Relaxed structures: CdNi3O4

In CdNi3O4, a fraction x of the Cd atoms was replaced by Sr. Every composition used one cell of 16 atoms with 2 of these sites, and the atoms and the lattice relaxed.

SrCdNi6O8 (Pm-3), relaxed in PBEsol (VASP):
{"group": "Pm-3", "cell": {"a": 5.451}, "sites": [["Cd", "1b", 0.5, 0.5, 0.5], ["Ni", "6f", 0, 0.5, 0.2541], ["O", "8i", 0.2548, 0.2548, 0.2548], ["Sr", "1a", 0, 0, 0]]}

SrCdNi6O8 (Pm-3), relaxed in OFR2 (VASP):
{"group": "Pm-3", "cell": {"a": 5.455}, "sites": [["Cd", "1b", 0.5, 0.5, 0.5], ["Ni", "6f", 0, 0.5, 0.2538], ["O", "8i", 0.2549, 0.2549, 0.2549], ["Sr", "1a", 0, 0, 0]]}
